Relaxed structures: P4/mmm NbRu(110) on Fm-3m Cu(100)

3 cells of NbRu(110) on 7 of Cu(100), with [1-1-1] along [01-3]; the film is strained by +3.6% and −1.7% in the plane and −1.5% along its normal. The learned potential PET-MAD placed the film on the substrate, for up to three pairs of terminations. DFT then relaxed up to 6 Å on each side of the interface, with the rest of the substrate held and the rest of the film rigid, and the same atoms of each slab alone.

The interface (49 Cu, 18 Nb and 18 Ru atoms), relaxed in r2SCAN+rVV10:
85
Lattice="2.5239 5.0479 0 -7.5718 2.5239 0 0 0 38.4" pbc="T T F"
Cu -5.048 2.523 7.476
Cu -2.524 2.523 7.476
Cu 0 2.523 7.476
Cu -5.048 5.047 7.476
Cu -2.524 5.047 7.476
Cu 0 5.047 7.476
Cu 2.524 5.047 7.476
Cu -1.263 1.261 9.194
Cu -6.311 3.785 9.194
Cu -3.787 3.784 9.194
Cu -1.263 3.784 9.194
Cu 1.261 3.785 9.194
Cu -3.787 6.308 9.194
Cu -1.263 6.308 9.194
Cu 0.001 0.001 10.972
Cu -5.047 2.525 10.972
Cu -2.523 2.525 10.972
Cu 0.001 2.525 10.972
Cu -5.047 5.049 10.972
Cu -2.523 5.049 10.972
Cu 0.001 5.049 10.972
Cu -3.786 1.262 12.726
Cu -1.262 1.262 12.726
Cu -6.31 3.786 12.726
Cu -3.786 3.786 12.726
Cu -1.262 3.786 12.726
Cu 1.262 3.786 12.726
Cu -3.786 6.31 12.726
Cu -7.555 2.523 14.508
Cu -5.041 2.518 14.519
Cu -2.53 2.527 14.523
Cu -0.013 2.529 14.508
Cu -5.047 5.039 14.502
Cu -2.523 5.043 14.497
Cu -0.004 5.058 14.5
Cu 1.255 3.796 16.23
Cu -1.247 1.258 16.283
Cu -6.311 3.794 16.288
Cu -3.789 3.803 16.308
Cu -1.291 3.818 16.3
Cu -3.753 6.272 16.284
Cu -1.264 6.274 16.311
Cu -2.542 2.459 18.021
Cu -4.996 2.559 18.04
Cu -0.044 2.606 18.025
Cu -4.983 7.503 17.994
Cu 0.089 5.022 18.098
Cu -5.154 5.106 18.069
Cu -2.578 5.026 18.245
Nb -0.201 1.222 20.141
Ru 1.139 3.793 20.244
Ru -3.448 6.879 20.228
Ru -1.858 3.234 20.263
Nb -4.365 4.109 20.267
Nb -0.982 5.992 20.252
Ru -1.618 0.959 22.327
Nb -0.452 3.578 22.314
Ru -6.277 4.044 22.305
Nb -4.828 6.45 22.32
Nb -3.916 2.563 22.36
Ru -2.608 5.068 22.392
Nb -4.326 4.325 24.421
Nb -0.976 5.77 24.428
Nb -0.131 1.247 24.466
Ru -5.868 1.981 24.509
Ru -1.952 3.071 24.505
Ru 1.135 3.781 24.505
Ru -1.793 0.842 26.625
Nb -3.92 2.515 26.628
Nb -0.555 3.356 26.628
Ru -6 4.207 26.625
Ru -2.635 5.048 26.625
Nb -4.761 6.721 26.628
Ru -5.603 2.099 28.744
Ru -2.238 2.94 28.744
Ru 1.128 3.781 28.744
Nb -0.084 1.254 28.816
Nb -4.291 4.619 28.816
Nb -0.925 5.46 28.816
Ru -1.723 0.889 30.762
Ru -5.929 4.255 30.762
Ru -2.564 5.096 30.762
Nb -4.075 2.449 30.934
Nb -0.71 3.29 30.934
Nb -4.917 6.655 30.934

The strained slab of P4/mmm NbRu(110) alone (18 Nb and 18 Ru atoms), relaxed in r2SCAN+rVV10:
36
Lattice="2.5239 5.0479 0 -7.5718 2.5239 0 0 0 24" pbc="T T F"
Nb -4.407 4.512 6.605
Nb -0.281 1.54 6.664
Nb -1.004 5.128 6.656
Ru -5.535 1.963 6.839
Ru 1.367 3.838 6.841
Ru -2.453 2.834 6.859
Ru -1.589 0.943 8.845
Nb -3.999 2.177 8.836
Nb -0.557 3.592 8.83
Ru -6.023 4.229 8.794
Ru -3.02 4.806 8.844
Nb -4.694 6.809 8.757
Nb -0.193 1.56 10.946
Nb -4.443 4.604 10.95
Ru -5.683 2.112 10.992
Ru -2.497 2.862 10.993
Ru 1.353 3.94 10.963
Nb -1.031 5.266 10.987
Ru -1.866 0.887 13.12
Nb -3.993 2.56 13.123
Nb -0.628 3.402 13.123
Ru -6.073 4.252 13.12
Ru -2.707 5.094 13.12
Nb -4.834 6.767 13.123
Ru -5.676 2.144 15.238
Ru -2.311 2.985 15.238
Ru 1.055 3.827 15.238
Nb -0.157 1.299 15.31
Nb -4.363 4.664 15.31
Nb -0.998 5.506 15.31
Ru -1.796 0.935 17.257
Ru -6.002 4.3 17.257
Ru -2.637 5.142 17.257
Nb -4.148 2.494 17.429
Nb -0.783 3.336 17.429
Nb -4.989 6.701 17.429
